Relaxed point defects in In2TeS5 (P1)

Each is one defect in a periodic cell, named by the atoms that it adds and removes. Nearby atoms may have rearranged, and its site needn't be the most stable one. Unless it was free, the lattice is the bulk crystal's, which may come from another functional.

One interstitial Ag atom (AgIn12S30Te6, charge +2, atomic moments summing to 0.7 μB), loosely relaxed in r2SCAN+rVV10:
49
Lattice="10.0106 5.6549 -0.526 -0.0826 11.6825 -0.2113 -4.9748 -1.1355 11.5164" pbc="T T T"
S 8.527 15.254 -0.428
Te 7.816 7.946 1.327
S 8.903 10 1.323
S 5.517 4.326 1.446
S 2.08 10.318 1.473
Te 4.6 13.798 1.459
Te 1.281 8.104 1.635
Ag 7.885 16 1.826
S 6.557 12.503 1.865
S 3.23 6.785 2.016
S -0.384 0.699 2.401
S 4.829 14.195 4.09
S 1.475 8.453 4.28
S -1.942 2.662 4.585
S 4.558 10.005 4.585
S 1.344 4.157 4.734
In 2.632 6.32 4.828
S -1.977 10.147 4.801
In 5.96 12.068 4.756
S 4.973 5.886 5.158
S 1.563 11.835 5.211
In -0.699 0.671 5.385
S -1.67 6.021 5.373
In 6.03 8.037 5.429
In 2.763 13.91 5.455
In -0.534 8.127 5.708
Te 0.454 4.6 7.12
Te 3.795 10.381 7.063
S 4.761 12.544 7.074
S 1.444 6.734 7.22
Te -2.957 10.483 7.349
S -1.957 0.972 7.633
S 5.694 9.062 7.727
S 2.396 3.325 7.93
S -0.989 9.223 7.94
S 3.748 10.681 9.816
S 0.239 4.885 9.898
S -3.07 10.676 9.961
In 1.339 2.724 10.328
S 3.465 6.428 10.306
S 0.023 12.265 10.327
In 4.887 8.53 10.428
S -3.267 6.661 10.531
In -1.744 8.638 10.678
In 4.97 4.491 10.952
S 0.614 8.236 10.976
In 1.628 10.422 11.011
In -1.865 4.661 11.146
S -2.766 2.447 11.336

One interstitial B atom (BIn12S30Te6, charge +3), loosely relaxed in r2SCAN+rVV10:
49
Lattice="10.0106 5.6549 -0.526 -0.0826 11.6825 -0.2113 -4.9748 -1.1355 11.5164" pbc="T T T"
In 9.792 17.133 -0.537
In 6.512 11.61 -0.426
S 8.099 15.141 -0.313
In 2.985 5.762 -0.194
Te 6.71 7.94 0.112
S 1.819 3.828 0.671
B 7.454 4.576 1.124
S 7.917 9.637 1.208
S 1.963 10.474 1.347
S 8.384 6.058 1.642
Te 4.734 13.967 1.608
S 5.786 4.543 1.85
Te 1.415 8.188 1.827
S 6.526 12.494 1.894
S 3.509 7.077 1.997
S 1.928 8.674 4.362
S 5.198 14.267 4.371
S 1.819 4.324 4.557
S -1.614 10.108 4.746
S -1.238 6.092 4.789
S 5.226 10.162 4.767
S 5.51 6.236 4.913
In 3.067 6.521 4.953
S 1.978 11.797 4.989
S -1.188 2.684 5.089
In 6.53 12.3 5.333
In -0.331 12.203 5.546
In -0.127 8.152 5.719
In 6.673 8.247 5.713
In 3.116 13.807 5.66
Te 6.932 15.972 6.216
Te 0.368 4.686 6.47
Te 4.044 10.261 7.017
S 1.579 6.767 7.126
S 4.865 12.467 7.344
S -1.939 8.195 7.607
S -1.575 11.936 7.711
S 2.312 3.381 7.821
S 5.885 9 7.991
S -3.635 10.593 9.683
S -0.087 4.741 9.819
S 3.601 10.632 9.807
In 1.131 2.624 9.87
S 3.419 6.427 9.943
S 0.331 8.475 10.2
In -2.212 8.681 10.357
S -0.241 12.375 10.558
In 4.677 8.565 10.658
S -3.481 6.588 10.752

One interstitial B atom (BIn12S30Te6, charge +1), loosely relaxed in r2SCAN+rVV10:
49
Lattice="10.0106 5.6549 -0.526 -0.0826 11.6825 -0.2113 -4.9748 -1.1355 11.5164" pbc="T T T"
In 6.942 11.421 -0.261
In 0.254 11.574 0.005
S 8.675 15.487 0.025
B 5.615 13.967 0.757
Te 8.171 7.892 1.235
S 9.005 10.091 1.182
Te 1.266 8.021 1.386
S 2.261 10.156 1.439
S 5.299 3.986 1.559
S 6.61 12.82 1.772
Te 3.243 2.794 2.014
S 3.197 6.718 2.023
S 0.201 1.153 2.459
S 7.995 8.215 3.939
S 4.411 14.051 4.04
S 1.199 8.307 4.087
S 7.67 15.703 4.192
S 4.414 9.878 4.52
In 5.767 12.001 4.479
In 2.446 6.266 4.774
S 1.151 4.082 4.86
In -0.865 0.463 5.1
S 4.773 5.813 5.186
In 5.926 7.921 5.269
In -0.856 8.089 5.449
S -1.912 5.925 5.494
In 2.523 13.726 5.55
S 1.278 11.699 5.7
S 4.708 12.47 6.962
Te 3.85 10.287 7.063
S 1.36 6.79 7.179
Te 0.549 4.618 7.286
Te -2.943 10.38 7.279
S -2.047 0.898 7.462
S 5.807 9.009 7.597
S -0.957 9.124 7.786
S 2.651 3.452 7.874
S 3.931 10.677 9.774
S -2.814 10.697 9.985
S 0.674 4.892 10.082
In 1.931 2.754 10.218
S 3.881 6.345 10.247
In 5.097 8.527 10.266
S -2.947 6.582 10.367
S 0.483 12.4 10.449
In -1.526 8.658 10.571
S -2.482 2.462 11.028
S 0.795 8.2 11.029
In -1.469 4.69 11.192

One interstitial B atom (BIn12S30Te6, charge +2, atomic moments summing to 0.6 μB), loosely relaxed in r2SCAN+rVV10:
49
Lattice="10.0106 5.6549 -0.526 -0.0826 11.6825 -0.2113 -4.9748 -1.1355 11.5164" pbc="T T T"
In 6.92 11.495 -0.317
In 6.792 4.026 -0.241
In 3.403 5.868 -0.23
In 0.165 11.687 -0.114
Te 7.907 7.942 1.064
S 8.88 10.12 1.149
Te 4.327 13.652 1.121
Te 1.161 8.138 1.524
S 2.168 10.279 1.59
S 6.349 12.562 1.935
S 5.628 4.757 2.017
S 3.117 6.805 2.117
S -0.152 1.067 2.342
B 5.714 4.266 3.842
S 7.833 8.251 3.808
S 4.59 14.296 4.017
S 1.163 8.304 4.273
S 7.471 15.717 4.259
S 4.337 9.874 4.423
In 5.794 11.987 4.523
In 2.353 6.117 4.62
S 1.025 4.031 4.924
In -0.932 0.565 5
S 4.82 5.601 5.086
In 5.854 7.905 5.159
S 1.344 11.793 5.196
S -1.934 5.782 5.615
In 2.563 13.867 5.572
In -0.643 7.76 5.888
S 4.584 12.392 6.815
Te 3.627 10.214 6.907
S 1.493 6.692 7.209
S -2.01 0.969 7.406
Te -2.891 10.461 7.444
Te 0.621 4.497 7.486
S 5.511 8.828 7.471
S -0.854 9.289 7.827
S 2.558 3.273 8.033
S 3.847 10.686 9.635
S -2.72 10.818 10.071
S 3.799 6.444 10.16
S 0.679 4.888 10.306
In 5.07 8.619 10.309
S 0.42 12.49 10.432
S -3.029 6.673 10.528
S 4.07 14.061 10.733
S 0.76 8.282 10.806
In -1.598 8.723 10.839
S -2.555 2.547 11.069

One interstitial N atom (In12NS30Te6, charge -3), loosely relaxed in r2SCAN+rVV10:
49
Lattice="10.0106 5.6549 -0.526 -0.0826 11.6825 -0.2113 -4.9748 -1.1355 11.5164" pbc="T T T"
S 9.036 15.2 -0.392
In 7.261 11.641 -0.176
In 3.639 5.698 -0.016
In 0.225 11.646 0.215
Te 7.86 7.941 1.209
Te 4.08 13.602 1.246
S 5.387 3.96 1.396
Te 1.294 8.022 1.387
S 2.344 10.414 1.474
S -0.508 5.661 1.746
S 5.998 12.342 1.97
S 3.218 6.791 2.216
S 0.011 1.299 2.526
S 7.87 8.306 3.934
S 7.691 15.789 4.074
S 1.178 8.352 4.222
S 4.561 14.26 4.268
S 4.292 9.966 4.391
In 5.642 12.062 4.649
S 1.097 4.09 4.939
In 2.355 6.263 4.883
In -0.875 0.573 4.999
In 5.75 8.055 5.076
S 4.73 5.871 5.169
In -0.942 8.159 5.422
In 2.576 13.805 5.533
S -1.997 6.008 5.566
S 1.261 11.805 5.641
S 4.599 12.336 7.045
Te 3.795 10.119 7.137
Te -2.976 10.444 7.22
S 1.409 6.705 7.332
S -1.987 0.892 7.448
S 5.776 8.848 7.433
Te 0.583 4.53 7.48
S -1.029 9.121 7.761
S 2.54 3.248 8.028
S 4.12 10.485 9.59
S -3.075 10.579 9.882
S 0.748 4.778 10.182
S -0.293 11.844 10.333
N 1.286 12.129 10.258
S 3.932 6.468 10.382
In 1.727 14.216 10.5
S -2.67 6.632 10.583
S 1.014 8.392 10.81
In -1.346 8.992 10.795
S -2.525 2.495 11.039
In -4.865 2.96 11.383

One interstitial N atom (In12NS30Te6, charge -1), loosely relaxed in r2SCAN+rVV10:
49
Lattice="10.0106 5.6549 -0.526 -0.0826 11.6825 -0.2113 -4.9748 -1.1355 11.5164" pbc="T T T"
In 6.926 11.424 -0.406
In 0.096 11.625 -0.21
In 3.553 5.687 -0.058
S 2.217 3.734 0.397
Te 7.923 7.875 1.093
S 8.83 10.017 1.108
Te 4.608 13.716 1.127
S 2.201 10.279 1.338
S 5.62 4.201 1.39
Te 1.35 8.089 1.379
S 6.54 12.489 1.868
S 3.332 6.936 2.157
S -0.164 0.933 2.312
S 7.775 8.22 3.813
S 4.373 13.961 3.829
S 1.125 8.367 4.125
S 7.555 15.697 4.236
S 4.358 9.838 4.568
In 5.667 11.958 4.591
S 1.069 4.068 4.729
In 2.321 6.278 4.754
In -1.052 0.543 5.089
In 5.832 7.931 5.325
In 2.479 13.723 5.42
S 4.581 5.882 5.506
In -0.887 8.115 5.544
S -1.99 5.978 5.576
S 1.054 11.81 5.704
S 4.544 12.536 6.907
N -2.314 0.71 7.018
S 1.179 6.729 7.139
Te 0.398 4.508 7.183
Te 3.76 10.296 7.206
Te -3.092 10.405 7.215
S 6.369 8.76 7.735
S 2.417 3.355 7.821
S -1.021 9.29 7.8
S -1.927 1.752 8.227
S 4.017 10.601 9.765
S -2.869 10.886 9.913
S 0.497 4.802 9.973
S 3.713 6.376 10.103
In 5.186 8.42 10.129
S 0.473 12.208 10.155
S -2.872 6.524 10.449
In -1.637 8.737 10.416
In 1.76 2.716 10.473
S 4.036 14.002 10.67
S 0.683 8.249 10.899

One interstitial N atom (In12NS30Te6, charge +1), loosely relaxed in r2SCAN+rVV10:
49
Lattice="10.0106 5.6549 -0.526 -0.0826 11.6825 -0.2113 -4.9748 -1.1355 11.5164" pbc="T T T"
In 6.936 11.357 -0.291
N 6.376 4.904 -0.217
In 0.184 11.746 -0.092
In 3.398 5.823 0.106
Te 4.586 13.679 0.969
S 5.776 4.407 1.237
Te 7.966 7.887 1.192
S 8.936 10.04 1.204
Te 1.253 8.166 1.627
S 2.258 10.287 1.643
S 6.593 12.646 1.851
S -0.152 0.924 2.429
S 3.143 6.832 2.385
S 4.389 14.127 3.722
S 7.845 8.203 3.917
S 1.127 8.477 4.402
In 5.688 12.101 4.449
S 7.532 15.762 4.432
S 4.364 9.941 4.503
S 0.997 4.202 4.855
In 2.328 6.4 5.01
In -0.97 0.5 5.185
In 5.838 7.969 5.333
In 2.489 13.874 5.3
S 1.277 11.812 5.48
S 4.617 5.904 5.561
S -2.012 6.001 5.595
In -0.963 8.168 5.676
S 4.579 12.582 6.878
Te 3.786 10.363 6.997
Te 0.311 4.513 7.26
S 1.101 6.681 7.415
Te -2.945 10.535 7.544
S -2.013 1.037 7.561
S 5.783 9.158 7.59
S 2.431 3.405 7.823
S -1.012 9.196 7.997
S 3.899 10.667 9.769
In 2.269 13.9 9.863
S 0.519 12.191 10.119
S 3.758 6.413 10.202
S -2.662 10.933 10.205
S 0.547 4.907 10.35
In 5.105 8.549 10.294
S 4.565 13.99 10.441
S -2.922 6.579 10.683
In -1.612 8.745 10.792
S 0.721 8.181 11.008
S -2.556 2.518 11.301

One interstitial N atom (In12NS30Te6, charge +3), loosely relaxed in r2SCAN+rVV10:
49
Lattice="10.0106 5.6549 -0.526 -0.0826 11.6825 -0.2113 -4.9748 -1.1355 11.5164" pbc="T T T"
In 7.055 11.448 -0.283
In 3.775 5.666 0.139
In 0.39 11.706 0.176
Te 0.839 8.094 0.806
Te 4.642 13.774 1.002
Te 7.923 7.91 1.165
S 9.001 10.023 1.28
S 5.738 4.26 1.451
S 2.051 10.008 1.537
S 6.543 12.553 1.906
S 2.839 6.817 2.205
S -0.321 0.873 2.635
S 4.331 13.978 3.829
S 7.509 8.486 3.851
In 2.682 5.584 4.367
S 0.657 10.099 4.419
In 5.659 12.004 4.543
S 4.021 10.018 4.591
S 1.012 3.778 4.763
N -0.764 9.396 4.809
S -2.248 10.209 4.838
In 5.452 8.002 5.137
In -1.244 0.939 5.24
S 4.938 5.646 5.212
In 2.539 13.589 5.435
S -2.05 5.797 5.621
S 0.882 11.729 5.912
In -0.799 7.726 6.179
S 1.514 6.698 6.614
S 4.575 12.514 6.97
Te 0.573 4.52 7.242
Te 3.766 10.299 7.206
S 5.667 8.913 7.499
Te -2.797 10.602 7.589
S -2.022 1.144 7.706
S 2.527 3.307 7.813
S -0.82 9.308 8.088
S 4.143 10.658 9.885
S 0.694 4.954 10.016
S 0.636 12.298 10.18
S 3.961 6.356 10.334
S -2.55 10.921 10.334
S 4.298 14.169 10.31
S -2.752 6.531 10.403
In 1.884 2.828 10.566
In -1.474 8.741 10.796
S 0.882 8.235 10.899
S -2.361 2.496 11.047
In -4.746 2.842 11.041

One interstitial N atom (In12NS30Te6, charge -2, atomic moments summing to 0.6 μB), loosely relaxed in r2SCAN+rVV10:
49
Lattice="10.0106 5.6549 -0.526 -0.0826 11.6825 -0.2113 -4.9748 -1.1355 11.5164" pbc="T T T"
In 7.005 11.424 -0.412
In 0.398 11.582 0.012
In 3.694 5.679 0.09
S 2.269 3.754 0.415
Te 7.931 7.891 0.998
S 8.862 10.029 1.109
Te 4.535 13.646 1.054
Te 1.313 7.95 1.33
S 2.495 10.667 1.264
S 5.639 4.126 1.414
S 6.432 12.398 1.853
S 3.366 6.999 2.235
S -0.196 1.004 2.413
S 7.627 8.18 3.786
S 4.238 13.916 3.759
S 1.009 8.34 4.091
S 7.456 15.69 4.177
S 4.224 9.83 4.59
In 5.557 11.934 4.554
S 1.009 4.087 4.771
In 2.259 6.311 4.778
In -1.159 0.513 5.043
In 5.73 7.948 5.332
In -1.031 8.107 5.449
In 2.388 13.698 5.413
S -2.097 5.947 5.524
S 4.47 5.928 5.67
S 0.95 11.803 5.698
S 4.476 12.556 6.878
N -2.342 0.658 6.998
Te 0.394 4.506 7.24
S 1.114 6.724 7.175
Te 3.7 10.318 7.253
Te -3.139 10.385 7.261
S -1.104 9.187 7.731
S 2.419 3.34 7.817
S -1.915 1.725 8.16
S -3.601 3.084 8.243
S 4.098 10.661 9.781
S -2.82 10.902 9.782
S 0.585 4.798 10.04
In 5.271 8.464 10.113
S 0.557 12.227 10.122
S 3.922 6.333 10.158
S -2.727 6.521 10.503
In -1.539 8.786 10.536
In 1.859 2.728 10.556
S 0.852 8.249 10.565
S 4.148 14.048 10.705

One interstitial N atom (In12NS30Te6, atomic moments summing to 0.6 μB), loosely relaxed in r2SCAN+rVV10:
49
Lattice="10.0106 5.6549 -0.526 -0.0826 11.6825 -0.2113 -4.9748 -1.1355 11.5164" pbc="T T T"
In 6.871 11.398 -0.394
In 3.516 5.694 -0.11
In 0.1 11.593 -0.131
S 2.21 3.706 0.288
S 8.823 10.028 1.12
Te 4.594 13.752 1.111
Te 7.924 7.869 1.165
S 5.6 4.239 1.354
Te 1.314 8.045 1.413
S 2.149 10.244 1.389
S 6.54 12.542 1.854
S 3.314 6.909 2.128
S -0.167 0.938 2.378
S 4.407 14.089 3.842
S 7.862 8.252 3.936
S 1.167 8.35 4.154
S 7.613 15.668 4.318
S 4.318 9.979 4.514
S 1.011 4.164 4.647
In 5.69 12.08 4.552
In 2.392 6.274 4.771
In -1.03 0.503 5.16
In 5.758 8.051 5.191
In 2.367 13.872 5.202
S 4.72 5.885 5.3
S 1.211 11.775 5.429
S -2.015 5.99 5.628
In -0.822 8.08 5.597
S 4.658 12.552 6.978
Te 3.748 10.419 7.126
N -2.135 0.609 7.151
Te 0.398 4.513 7.195
S 1.266 6.703 7.16
Te -3.029 10.362 7.308
S 2.392 3.263 7.729
S 6.216 8.667 7.676
S -0.989 9.21 7.879
S -2.002 1.747 8.278
S 3.951 10.575 9.737
S 0.486 4.762 9.908
S -2.856 10.859 9.985
S 3.664 6.33 10.192
In 5.095 8.397 10.183
S 0.43 12.204 10.158
In 1.762 2.698 10.471
S -2.924 6.508 10.456
In -1.66 8.701 10.503
S 4.031 13.981 10.635
S 0.655 8.206 10.988

One interstitial N atom (In12NS30Te6, charge +2, atomic moments summing to 0.6 μB), loosely relaxed in r2SCAN+rVV10:
49
Lattice="10.0106 5.6549 -0.526 -0.0826 11.6825 -0.2113 -4.9748 -1.1355 11.5164" pbc="T T T"
In 6.72 11.221 -0.456
S 2.215 3.67 -0.096
In 0.068 11.642 0.029
S 8.823 15.278 -0.043
In 3.005 5.923 0.08
Te 4.555 13.697 1.034
S 8.813 10.178 1.131
S 5.49 4.392 1.164
Te 8.065 7.957 1.322
S 2.218 10.428 1.709
S 6.518 12.531 1.75
Te 1.236 8.305 1.893
S 3.197 6.944 2.339
S 0.066 1.174 2.465
S 4.604 14.207 3.802
S 4.678 9.908 4.434
In 5.863 12.11 4.399
S -1.852 2.666 4.639
S 1.284 4.215 4.621
S 1.514 8.606 4.595
S -2.171 10.084 4.898
In 2.576 6.411 5.023
S -1.644 6.093 5.142
In -0.721 0.52 5.22
S 1.556 11.804 5.335
S 4.885 5.866 5.379
In 6.118 7.942 5.44
In 2.783 13.874 5.495
In -0.595 8.233 5.8
Te 0.056 4.596 6.657
Te 3.865 10.346 6.852
S 4.846 12.52 6.856
S 1.143 6.553 7.334
Te -2.909 10.467 7.402
S -1.881 0.938 7.589
S 5.813 9.139 7.646
S 2.307 3.403 7.837
S -1.039 9.119 8.079
S 3.672 10.624 9.615
In 2.195 13.827 9.757
S -2.909 10.794 10.139
In 4.948 8.532 10.222
S 0.352 12.144 10.15
S 0.168 4.773 10.263
S 3.608 6.367 10.335
S -3.356 6.72 10.822
In -1.776 8.692 10.846
N 0.906 3.562 11.086
S 0.531 8.01 11.065

One interstitial Na atom (In12NaS30Te6, charge +1), relaxed in r2SCAN+rVV10:
49
Lattice="10.0106 5.6549 -0.526 -0.0826 11.6825 -0.2113 -4.9748 -1.1355 11.5164" pbc="T T T"
S 5.56 9.334 -0.397
In -0.1 11.611 -0.152
S 8.846 10.085 1.221
Te 4.494 13.77 1.218
S 5.449 4.267 1.342
Te 7.916 7.936 1.323
Te 1.289 8.003 1.544
S 2.078 10.213 1.497
S 6.495 12.526 1.8
Na 7.899 14.963 1.825
S 3.244 6.734 2.054
S -0.184 0.911 2.393
S 4.634 14.146 3.933
S 1.354 8.375 4.253
S 4.511 9.967 4.492
S -1.967 2.643 4.557
S 1.211 4.165 4.671
In 5.841 12.091 4.659
In 2.562 6.285 4.836
S -2.103 10.072 4.909
In -0.776 0.568 5.22
S 4.897 5.855 5.235
S 1.482 11.759 5.243
In 5.973 8.007 5.345
In 2.606 13.884 5.312
S -1.8 6.039 5.43
In -0.608 8.113 5.774
Te 3.798 10.332 6.998
S 4.691 12.518 6.995
Te 0.425 4.53 7.128
S 1.375 6.687 7.213
Te -2.911 10.482 7.44
S -1.936 0.968 7.566
S 5.736 9.059 7.639
S 2.38 3.273 7.813
S -0.957 9.203 8.044
S 3.769 10.604 9.719
S 0.353 4.836 9.866
S -2.986 10.74 10.073
S 0.169 12.239 10.207
S 3.537 6.39 10.288
In 1.535 2.716 10.358
In 4.93 8.489 10.353
S -3.144 6.552 10.513
In -1.741 8.635 10.669
S 3.777 14.003 10.802
In 1.702 10.321 11.007
In -1.683 4.573 11.218
S -2.733 2.413 11.27

One interstitial Na atom (In12NaS30Te6, charge -1), loosely relaxed in r2SCAN+rVV10:
49
Lattice="10.0106 5.6549 -0.526 -0.0826 11.6825 -0.2113 -4.9748 -1.1355 11.5164" pbc="T T T"
In 9.829 17.166 -0.653
In 6.921 11.422 -0.209
In 3.72 5.794 -0.067
S 6.108 5.478 0.409
S 2.296 3.861 0.532
Te 4.461 13.639 1.077
Te 7.8 7.907 1.197
S 8.848 10.044 1.291
S 2.117 10.306 1.628
Te 1.46 8.032 1.698
Na 7.412 15.312 1.669
S 6.562 12.624 1.942
S -0.335 0.835 2.381
S 3.471 6.972 2.371
S 4.576 14.125 3.947
S 7.94 8.159 4.064
S 1.287 4.202 4.361
S 1.29 8.399 4.423
S 4.485 9.872 4.696
In 5.712 12.054 4.653
In 2.508 6.277 4.883
S -2.18 9.974 4.915
In -0.85 0.47 5.281
In 2.571 2.297 5.385
S -1.918 5.918 5.448
S 1.422 11.831 5.434
In 5.999 7.972 5.554
In -0.713 7.981 5.819
S 4.674 5.984 5.886
Te 0.168 4.394 6.963
S 4.774 12.525 7.094
S 1.071 6.547 7.331
Te 3.912 10.359 7.265
Te -3.054 10.35 7.455
S -2.003 0.812 7.642
S 2.336 3.408 7.709
S 5.901 9.119 7.832
S -1.127 9.066 8.07
S -0.814 3.618 9.114
S 3.967 10.637 9.91
In 1.509 2.692 10.068
S -3.082 10.785 10.091
S 0.363 12.097 10.226
S 3.617 6.472 10.279
In 5.157 8.513 10.498
S -2.804 6.559 10.728
S 3.796 13.884 10.739
In -1.672 8.832 10.847
S 0.67 8.243 10.976

One interstitial Na atom (In12NaS30Te6, charge -3), loosely relaxed in r2SCAN+rVV10:
49
Lattice="10.0106 5.6549 -0.526 -0.0826 11.6825 -0.2113 -4.9748 -1.1355 11.5164" pbc="T T T"
In 6.764 11.374 -0.349
In 3.561 5.628 0.173
S 2.124 3.659 0.357
S 5.913 5.178 0.834
Te 4.323 13.459 1.018
Te 7.785 7.823 1.171
S 8.77 9.965 1.163
S 2.237 10.291 1.645
Na 7.654 15.135 1.606
S 6.491 12.59 1.784
Te 1.433 8.087 1.868
S -0.332 0.713 2.115
S 3.399 6.878 2.46
S 7.852 7.909 3.787
S 4.49 13.998 3.802
S 1.215 4.248 4.306
S 1.452 8.459 4.522
S 4.76 9.966 4.714
S -2.127 9.827 4.822
In 5.838 12.229 4.925
In 2.558 6.248 4.99
S 1.409 11.72 4.973
S -1.81 5.997 5.15
In 2.448 2.246 5.16
In -0.896 0.374 5.402
In 6.214 7.965 5.781
In -0.587 7.967 5.854
S 4.736 6.007 5.962
Te 0.101 4.267 6.872
Te 3.769 10.368 7.088
S 5.68 13.559 7.141
S 1.123 6.396 7.239
Te -3.163 10 7.364
S -1.815 1.211 7.507
S 2.14 3.084 7.54
S 5.905 9.429 7.852
S -0.975 9.19 8.013
S -0.413 4.18 9.309
S 3.753 10.666 9.804
S -3.108 10.65 9.948
S 3.505 6.517 9.966
S 0.2 12.108 10.136
In 1.392 2.7 10.237
In 5.01 8.552 10.264
S 3.736 13.967 10.469
In 4.766 4.501 10.717
In -1.787 8.685 10.799
S -2.931 6.431 10.874
S 0.562 8.16 10.924

One interstitial Na atom (In12NaS30Te6, charge -2, atomic moments summing to 0.6 μB), loosely relaxed in r2SCAN+rVV10:
49
Lattice="10.0106 5.6549 -0.526 -0.0826 11.6825 -0.2113 -4.9748 -1.1355 11.5164" pbc="T T T"
S 5.637 9.504 -0.295
In 6.999 11.532 -0.215
In 3.578 5.618 -0.071
In 0.063 11.502 0.207
Na 6.398 7.198 0.85
Te 4.337 13.576 1.079
S 5.507 4.579 1.416
S -0.709 5.403 1.496
Te 1.096 8.014 1.473
S 2.058 10.269 1.571
Te 8.935 8.418 1.855
S 6.487 12.832 1.891
S 8.73 5.853 2.004
S 3.095 6.831 2.142
S 4.332 14.073 3.808
S 1.131 8.351 4.231
S 4.648 9.785 4.183
In 5.721 12.054 4.372
S 7.591 15.391 4.434
S 1.212 4.266 4.676
In 2.563 6.376 4.799
In -0.992 11.836 4.909
S -1.527 2.596 5.041
S 4.912 5.924 5.183
In 6.15 8.012 5.245
S 1.407 11.608 5.198
In 2.411 13.798 5.276
S -1.994 5.836 5.507
In -0.79 7.896 5.708
Te 3.796 10.172 6.799
S 4.614 12.377 6.768
Te 0.503 4.536 7.174
S 1.427 6.726 7.207
Te -3.058 10.195 7.446
S -1.974 0.613 7.507
S 5.783 9.024 7.514
S 2.371 3.167 7.762
S -1.138 8.873 8.047
S 3.63 10.509 9.351
S 0.54 4.812 9.866
S -2.989 10.732 10.105
In 5.109 8.759 10.349
S 0.39 12.224 10.263
S 3.989 13.964 10.442
S -2.94 6.522 10.605
In 1.687 2.75 10.813
S 3.948 6.566 10.796
In -1.684 8.747 10.801
S -2.571 2.441 10.966

One interstitial Na atom (In12NaS30Te6, atomic moments summing to 0.6 μB), loosely relaxed in r2SCAN+rVV10:
49
Lattice="10.0106 5.6549 -0.526 -0.0826 11.6825 -0.2113 -4.9748 -1.1355 11.5164" pbc="T T T"
In 9.838 17.193 -0.698
In 6.626 11.429 -0.471
S 5.43 9.371 -0.176
S 8.805 10.032 1.2
S 5.416 4.294 1.342
Te 7.854 7.89 1.332
Te 4.532 13.787 1.285
S 1.965 10.19 1.444
Te 1.246 7.944 1.562
S 6.559 12.57 1.823
S 3.234 6.697 1.909
Na 7.853 15.144 1.864
S -0.269 0.834 2.384
S 4.742 14.165 4.004
S 1.426 8.306 4.13
S -1.921 2.677 4.544
S 4.571 9.982 4.452
S 1.337 4.174 4.676
In 5.923 12.095 4.716
S 5.023 5.844 5.022
In 2.645 6.31 5.034
S -1.886 10.055 4.982
S 1.56 11.813 5.186
In -0.703 0.637 5.28
In 6.023 8.01 5.321
In 2.722 13.916 5.415
S -1.714 6.089 5.511
In -0.371 8.092 5.918
Te 3.744 10.274 6.928
Te 0.347 4.384 7.046
S 4.687 12.454 7.012
S 1.608 7.044 7.216
Te -2.876 10.49 7.419
S -1.891 0.992 7.587
S 5.662 8.986 7.617
S 2.423 3.374 7.852
S -0.939 9.262 8.139
S 3.67 10.514 9.666
S 0.237 4.799 9.779
S -3.081 10.74 10.052
In 1.456 2.716 10.318
S 3.444 6.319 10.301
In 4.85 8.412 10.322
S 0.114 12.217 10.259
S -3.255 6.577 10.394
In -1.829 8.613 10.631
S 3.672 13.95 10.826
In -1.833 4.611 11.068
S -2.806 2.411 11.251

One interstitial Cu atom (CuIn12S30Te6, charge +1), loosely relaxed in r2SCAN+rVV10:
49
Lattice="10.0106 5.6549 -0.526 -0.0826 11.6825 -0.2113 -4.9748 -1.1355 11.5164" pbc="T T T"
In 6.966 11.444 -0.349
In 3.588 5.711 -0.105
In 0.28 11.607 -0.022
Te 4.492 13.675 0.978
Te 7.998 7.856 1.075
S 8.953 10.015 1.186
Te 1.257 8 1.442
S 5.521 4.191 1.513
S 2.27 10.131 1.536
S 6.385 12.455 1.873
S 3.142 6.674 2.197
S -0.101 0.966 2.431
Cu 5.537 4.287 3.768
S 7.742 8.158 3.829
S 4.262 13.973 3.826
S 1.055 8.304 4.171
S 7.581 15.708 4.375
S 4.237 9.879 4.545
In 5.628 12.001 4.578
In 2.266 6.22 4.795
S 0.946 4.073 4.897
In -0.975 0.529 5.105
In 5.757 7.924 5.24
S 4.625 5.754 5.327
S 1.224 11.697 5.458
In 2.393 13.796 5.451
S -2.06 5.893 5.575
In -0.932 8.007 5.614
S 4.56 12.477 6.957
Te 3.721 10.277 7.081
S 1.286 6.744 7.227
Te 0.481 4.552 7.421
S -2.037 0.995 7.502
Te -2.872 10.472 7.506
S 5.684 8.98 7.552
S 2.478 3.311 7.907
S -0.903 9.171 7.878
S 3.993 10.667 9.786
S 0.711 4.919 10.161
S 3.903 6.349 10.177
S -2.616 10.779 10.173
S 0.497 12.347 10.191
In 5.155 8.526 10.327
S -2.857 6.512 10.502
In 1.902 2.797 10.613
In -1.504 8.608 10.707
S 4.163 14.019 10.709
S 0.869 8.2 10.831
S -2.473 2.454 11.048

One interstitial Cu atom (CuIn12S30Te6, charge +3), loosely relaxed in r2SCAN+rVV10:
49
Lattice="10.0106 5.6549 -0.526 -0.0826 11.6825 -0.2113 -4.9748 -1.1355 11.5164" pbc="T T T"
In 7.053 11.603 -0.288
In 3.667 5.886 -0.051
In 0.397 11.742 0.106
Te 7.825 8.067 0.687
S 8.824 10.168 1.204
Te 4.456 13.835 1.167
Te 1.315 8.156 1.505
S 5.619 4.284 1.631
S 2.341 10.299 1.586
S 6.287 12.475 1.997
S 3.229 6.844 2.258
S -0.197 1.332 2.391
S 6.573 6.672 3.357
Cu 5.456 4.738 3.83
S 4.356 14.375 3.916
S 1.119 8.364 4.247
S 7.677 15.485 4.415
S 4.443 9.832 4.566
In 5.754 12.055 4.567
In -0.977 0.315 4.705
In 2.241 6.224 4.733
S 0.818 4.123 4.969
S 1.312 11.733 5.127
In 2.337 13.884 5.403
In 5.835 7.822 5.468
S 4.49 5.669 5.664
S -1.985 5.857 5.705
In -0.784 7.941 5.8
S 4.53 12.566 6.796
Te 3.762 10.328 7.009
S -1.876 1.113 7.159
S 1.368 6.774 7.257
Te -2.72 10.568 7.444
Te 0.475 4.616 7.488
S 5.747 9.118 7.629
S 2.471 3.336 7.906
S -0.761 9.351 7.952
S 4.012 10.89 9.75
S 4.006 6.569 10.101
S -2.581 10.965 10.165
S 0.854 5.005 10.306
In 5.231 8.819 10.37
S 0.514 12.467 10.376
In 2.028 2.833 10.506
S -2.777 6.657 10.566
S 0.949 8.383 10.627
In -1.477 8.788 10.731
S 4.269 14.164 10.768
S -2.428 2.637 11.148
